Relaxed surfaces of IrWNiO6 (Cmm2)

Miller indices refer to the conventional cell with roughly a = 6.4 Å, b = 6.6 Å, c = 9.2 Å. A slab's termination, or an adsorbate's site, needn't be the most stable one. Unless it was free, the lattice is the bulk crystal's, which may come from another functional.

A (010) slab (12 Ir, 12 Ni, 72 O and 12 W atoms), relaxed in RPBE:
108
Lattice="9.1701 0 0 0 12.9791 0 0 0 24.2973" pbc="T T F"
O 1.415 3.243 7.201
O 1.415 9.733 7.201
O 4.523 3.243 7.437
O 4.523 9.732 7.437
O 7.534 3.243 7.68
O 7.534 9.732 7.68
W 2.726 3.244 8.444
W 2.726 9.733 8.444
O 3.058 1.361 8.514
O 3.057 5.125 8.513
O 3.058 7.851 8.514
O 3.058 11.615 8.513
W 5.907 3.244 8.648
W 5.907 9.733 8.648
Ni 1.572 0 8.75
O 0.008 1.272 8.724
O 6.111 1.276 8.727
O 0.008 5.214 8.725
O 6.111 5.21 8.726
Ni 1.572 6.489 8.75
O 0.008 7.762 8.724
O 6.111 7.765 8.727
O 0.008 11.704 8.725
O 6.111 11.7 8.726
Ni 4.533 -0.001 8.82
Ir 9.146 3.243 8.801
Ni 4.533 6.488 8.82
Ir 9.146 9.732 8.801
Ir 7.671 6.488 8.923
Ir 7.671 12.978 8.923
O 1.689 3.242 10.024
O 1.689 9.732 10.024
O 4.784 3.244 10.104
O 4.784 9.733 10.104
O 7.656 3.243 10.154
O 7.656 9.733 10.154
O 1.595 6.482 10.729
O 1.595 12.972 10.729
O 4.617 6.485 10.84
O 4.617 12.975 10.84
O 7.642 6.484 10.878
O 7.642 12.974 10.878
O 3.166 1.833 12.146
O 6.246 1.876 12.146
O 0.106 1.973 12.148
Ni 1.678 3.241 12.149
Ni 4.658 3.241 12.149
Ir 7.772 3.241 12.149
O 0.106 4.51 12.15
Ir 0.054 6.486 12.149
W 2.816 6.486 12.149
W 5.931 6.486 12.149
O 3.166 8.323 12.146
O 6.246 8.366 12.146
O 0.106 8.462 12.148
Ni 1.678 9.731 12.149
Ni 4.658 9.731 12.149
Ir 7.772 9.731 12.149
O 0.106 10.999 12.15
Ir 0.054 12.975 12.149
W 2.816 12.975 12.149
W 5.931 12.975 12.149
O 3.166 4.649 12.151
O 6.246 4.606 12.151
O 3.166 11.139 12.151
O 6.246 11.095 12.151
O 7.642 6.488 13.42
O 7.642 12.977 13.42
O 4.617 6.487 13.457
O 4.617 12.976 13.457
O 1.595 0 13.569
O 1.595 6.49 13.569
O 7.656 3.239 14.143
O 7.656 9.729 14.143
O 4.784 3.239 14.194
O 4.784 9.728 14.194
O 1.689 3.24 14.274
O 1.689 9.73 14.274
Ir 7.671 6.484 15.375
Ir 7.671 12.973 15.375
Ir 9.146 3.24 15.496
Ni 1.572 6.482 15.547
Ni 4.533 6.484 15.477
Ir 9.146 9.729 15.496
Ni 1.572 12.972 15.547
Ni 4.533 12.973 15.477
O 0.008 1.268 15.573
O 6.111 1.272 15.572
W 5.907 3.239 15.649
O 0.008 5.21 15.573
O 6.111 5.207 15.57
O 0.008 7.758 15.573
O 6.111 7.762 15.572
W 5.907 9.728 15.649
O 0.008 11.7 15.573
O 6.111 11.696 15.57
O 3.057 1.357 15.785
O 3.058 5.121 15.784
O 3.058 7.846 15.785
O 3.058 11.611 15.784
W 2.726 3.239 15.853
W 2.726 9.728 15.853
O 7.534 3.24 16.617
O 7.534 9.729 16.617
O 4.523 3.24 16.86
O 4.523 9.729 16.86
O 1.415 3.239 17.096
O 1.415 9.729 17.096

A (010) slab with H added as an adsorbate (1 H, 12 Ir, 12 Ni, 72 O and 12 W atoms), relaxed in RPBE with the first 72 atoms held:
109
Lattice="9.1701 0 0 0 12.9791 0 0 0 24.2973" pbc="T T F"
O 1.415 3.243 5.951
O 1.415 9.733 5.951
O 4.523 3.243 6.187
O 4.523 9.732 6.187
O 7.534 3.243 6.43
O 7.534 9.732 6.43
W 2.726 3.244 7.194
W 2.726 9.733 7.194
O 3.058 1.361 7.264
O 3.057 5.125 7.263
O 3.058 7.851 7.264
O 3.058 11.615 7.263
W 5.907 3.244 7.398
W 5.907 9.733 7.398
Ni 1.572 0 7.5
O 0.008 1.272 7.474
O 6.111 1.276 7.477
O 0.008 5.214 7.475
O 6.111 5.21 7.476
Ni 1.572 6.489 7.5
O 0.008 7.762 7.474
O 6.111 7.765 7.477
O 0.008 11.704 7.475
O 6.111 11.7 7.476
Ni 4.533 -0.001 7.57
Ir 9.146 3.243 7.551
Ni 4.533 6.488 7.57
Ir 9.146 9.732 7.551
Ir 7.671 6.488 7.673
Ir 7.671 12.978 7.673
O 1.689 3.242 8.774
O 1.689 9.732 8.774
O 4.784 3.244 8.854
O 7.656 3.243 8.904
O 4.784 9.733 8.854
O 7.656 9.733 8.904
O 1.595 6.482 9.479
O 1.595 12.972 9.479
O 4.617 6.485 9.59
O 7.642 6.484 9.628
O 4.617 12.975 9.59
O 7.642 12.974 9.628
O 3.166 1.833 10.896
O 6.246 1.876 10.896
O 0.106 1.973 10.898
Ni 1.678 3.241 10.899
Ni 4.658 3.241 10.899
Ir 7.772 3.241 10.899
O 0.106 4.51 10.9
O 3.166 4.649 10.901
O 6.246 4.606 10.901
Ir 0.054 6.486 10.899
W 2.816 6.486 10.899
W 5.931 6.486 10.899
O 3.166 8.323 10.896
O 6.246 8.366 10.896
O 0.106 8.462 10.898
Ni 1.678 9.731 10.899
Ni 4.658 9.731 10.899
Ir 7.772 9.731 10.899
O 0.106 10.999 10.9
O 3.166 11.139 10.901
O 6.246 11.095 10.901
Ir 0.054 12.975 10.899
W 2.816 12.975 10.899
W 5.931 12.975 10.899
O 4.617 6.487 12.207
O 7.642 6.488 12.17
O 4.617 12.976 12.207
O 7.642 12.977 12.17
O 1.595 0 12.319
O 1.595 6.49 12.319
O 4.756 3.252 12.881
O 4.799 9.735 12.949
O 7.679 9.727 12.902
O 7.669 3.242 12.977
O 1.721 9.729 13.016
O 1.679 3.24 13.071
Ir 7.737 6.491 14.137
Ir 7.737 12.968 14.131
W 5.93 3.234 14.226
Ni 4.578 6.485 14.229
Ir 0.021 9.728 14.247
Ni 4.579 12.969 14.23
O 6.21 1.333 14.288
Ir 0.036 3.233 14.341
O 6.201 5.151 14.317
Ni 1.617 6.485 14.301
O 6.143 7.755 14.311
O 6.146 11.706 14.317
Ni 1.616 12.967 14.298
O 0.05 1.238 14.444
O 0.053 7.76 14.362
W 5.954 9.726 14.39
O 0.053 11.695 14.359
O 3.099 1.36 14.538
O 3.097 5.115 14.543
O 0.047 5.232 14.468
O 3.104 7.84 14.519
O 3.104 11.615 14.522
W 2.752 3.237 14.641
W 2.782 9.728 14.582
O 7.571 9.728 15.366
O 4.594 3.236 15.523
O 7.601 3.199 15.637
O 4.565 9.727 15.603
O 1.477 9.727 15.833
O 1.474 3.238 15.92
H 7.67 3.993 16.196

A (010) slab with H added as an adsorbate (1 H, 12 Ir, 12 Ni, 72 O and 12 W atoms), relaxed in RPBE with the first 72 atoms held:
109
Lattice="9.1701 0 0 0 12.9791 0 0 0 24.2973" pbc="T T F"
O 1.415 3.243 5.951
O 1.415 9.733 5.951
O 4.523 3.243 6.187
O 4.523 9.732 6.187
O 7.534 3.243 6.43
O 7.534 9.732 6.43
W 2.726 3.244 7.194
W 2.726 9.733 7.194
O 3.058 1.361 7.264
O 3.057 5.125 7.263
O 3.058 7.851 7.264
O 3.058 11.615 7.263
W 5.907 3.244 7.398
W 5.907 9.733 7.398
Ni 1.572 0 7.5
O 0.008 1.272 7.474
O 6.111 1.276 7.477
O 0.008 5.214 7.475
O 6.111 5.21 7.476
Ni 1.572 6.489 7.5
O 0.008 7.762 7.474
O 6.111 7.765 7.477
O 0.008 11.704 7.475
O 6.111 11.7 7.476
Ni 4.533 -0.001 7.57
Ir 9.146 3.243 7.551
Ni 4.533 6.488 7.57
Ir 9.146 9.732 7.551
Ir 7.671 6.488 7.673
Ir 7.671 12.978 7.673
O 1.689 3.242 8.774
O 1.689 9.732 8.774
O 4.784 3.244 8.854
O 7.656 3.243 8.904
O 4.784 9.733 8.854
O 7.656 9.733 8.904
O 1.595 6.482 9.479
O 1.595 12.972 9.479
O 4.617 6.485 9.59
O 7.642 6.484 9.628
O 4.617 12.975 9.59
O 7.642 12.974 9.628
O 3.166 1.833 10.896
O 6.246 1.876 10.896
O 0.106 1.973 10.898
Ni 1.678 3.241 10.899
Ni 4.658 3.241 10.899
Ir 7.772 3.241 10.899
O 0.106 4.51 10.9
O 3.166 4.649 10.901
O 6.246 4.606 10.901
Ir 0.054 6.486 10.899
W 2.816 6.486 10.899
W 5.931 6.486 10.899
O 3.166 8.323 10.896
O 6.246 8.366 10.896
O 0.106 8.462 10.898
Ni 1.678 9.731 10.899
Ni 4.658 9.731 10.899
Ir 7.772 9.731 10.899
O 0.106 10.999 10.9
O 3.166 11.139 10.901
O 6.246 11.095 10.901
Ir 0.054 12.975 10.899
W 2.816 12.975 10.899
W 5.931 12.975 10.899
O 4.617 6.487 12.207
O 7.642 6.488 12.17
O 4.617 12.976 12.207
O 7.642 12.977 12.17
O 1.595 0 12.319
O 1.595 6.49 12.319
O 4.783 3.245 12.949
O 7.656 3.239 12.893
O 7.656 9.729 12.893
O 1.685 3.251 13.022
O 1.686 9.718 13.022
O 4.781 9.721 12.95
Ir 7.647 12.974 14.124
Ir 9.138 3.245 14.244
Ni 4.531 6.483 14.234
Ir 9.138 9.724 14.244
Ni 4.522 12.973 14.23
O 6.096 1.266 14.333
O 9.165 1.272 14.288
Ni 1.564 6.483 14.309
O 6.096 11.703 14.331
O 9.166 11.696 14.289
Ni 1.555 12.973 14.293
W 5.897 3.25 14.412
O 0.005 5.208 14.357
O 6.1 5.198 14.354
Ir 7.662 6.484 14.363
O 0.004 7.76 14.356
O 6.099 7.771 14.355
W 5.896 9.716 14.412
O 3.043 1.353 14.523
O 3.054 5.118 14.541
O 3.054 7.849 14.542
O 3.043 11.615 14.522
W 2.72 3.237 14.604
W 2.72 9.73 14.603
O 7.526 3.23 15.368
O 7.525 9.739 15.367
O 4.507 3.221 15.618
O 4.506 9.748 15.618
O 1.402 3.225 15.841
O 1.402 9.743 15.84
H 7.612 6.484 15.942

A (010) slab with OH added as an adsorbate (1 H, 12 Ir, 12 Ni, 73 O and 12 W atoms, net moment 0.2 μB), relaxed in RPBE with the first 72 atoms held:
110
Lattice="9.1701 0 0 0 12.9791 0 0 0 24.2973" pbc="T T F"
O 1.415 3.243 5.951
O 1.415 9.733 5.951
O 4.523 3.243 6.187
O 4.523 9.732 6.187
O 7.534 3.243 6.43
O 7.534 9.732 6.43
W 2.726 3.244 7.194
W 2.726 9.733 7.194
O 3.058 1.361 7.264
O 3.057 5.125 7.263
O 3.058 7.851 7.264
O 3.058 11.615 7.263
W 5.907 3.244 7.398
W 5.907 9.733 7.398
Ni 1.572 0 7.5
O 0.008 1.272 7.474
O 6.111 1.276 7.477
O 0.008 5.214 7.475
O 6.111 5.21 7.476
Ni 1.572 6.489 7.5
O 0.008 7.762 7.474
O 6.111 7.765 7.477
O 0.008 11.704 7.475
O 6.111 11.7 7.476
Ni 4.533 -0.001 7.57
Ir 9.146 3.243 7.551
Ni 4.533 6.488 7.57
Ir 9.146 9.732 7.551
Ir 7.671 6.488 7.673
Ir 7.671 12.978 7.673
O 1.689 3.242 8.774
O 1.689 9.732 8.774
O 4.784 3.244 8.854
O 7.656 3.243 8.904
O 4.784 9.733 8.854
O 7.656 9.733 8.904
O 1.595 6.482 9.479
O 1.595 12.972 9.479
O 4.617 6.485 9.59
O 7.642 6.484 9.628
O 4.617 12.975 9.59
O 7.642 12.974 9.628
O 3.166 1.833 10.896
O 6.246 1.876 10.896
O 0.106 1.973 10.898
Ni 1.678 3.241 10.899
Ni 4.658 3.241 10.899
Ir 7.772 3.241 10.899
O 0.106 4.51 10.9
O 3.166 4.649 10.901
O 6.246 4.606 10.901
Ir 0.054 6.486 10.899
W 2.816 6.486 10.899
W 5.931 6.486 10.899
O 3.166 8.323 10.896
O 6.246 8.366 10.896
O 0.106 8.462 10.898
Ni 1.678 9.731 10.899
Ni 4.658 9.731 10.899
Ir 7.772 9.731 10.899
O 0.106 10.999 10.9
O 3.166 11.139 10.901
O 6.246 11.095 10.901
Ir 0.054 12.975 10.899
W 2.816 12.975 10.899
W 5.931 12.975 10.899
O 4.617 6.487 12.207
O 7.642 6.488 12.17
O 4.617 12.976 12.207
O 7.642 12.977 12.17
O 1.595 0 12.319
O 1.595 6.49 12.319
O 4.766 3.222 12.944
O 7.657 3.229 12.881
O 4.767 9.75 12.938
O 7.66 9.744 12.885
O 1.692 3.241 13.012
O 1.692 9.732 13.017
Ir 7.656 12.976 14.129
Ir 9.141 3.24 14.227
Ni 4.533 6.485 14.217
Ir 7.664 6.487 14.25
O 6.099 7.779 14.24
Ir 9.144 9.735 14.233
Ni 4.529 12.975 14.229
O -0.001 1.269 14.309
O 6.101 1.267 14.325
O 0.013 5.215 14.273
O 6.092 5.194 14.272
Ni 1.577 6.485 14.283
O 0.024 7.762 14.296
O 6.102 11.703 14.321
O 9.169 11.702 14.307
Ni 1.563 12.976 14.298
W 5.897 3.255 14.398
W 5.901 9.718 14.388
O 3.047 1.354 14.532
O 3.059 5.122 14.526
O 3.06 7.849 14.527
O 3.049 11.616 14.533
W 2.727 3.239 14.592
W 2.73 9.731 14.596
O 7.525 3.241 15.344
O 7.526 9.726 15.349
O 4.513 3.235 15.609
O 4.519 9.732 15.604
O 1.404 3.244 15.824
O 1.408 9.728 15.831
O 7.51 6.496 16.18
H 8.342 6.818 16.576
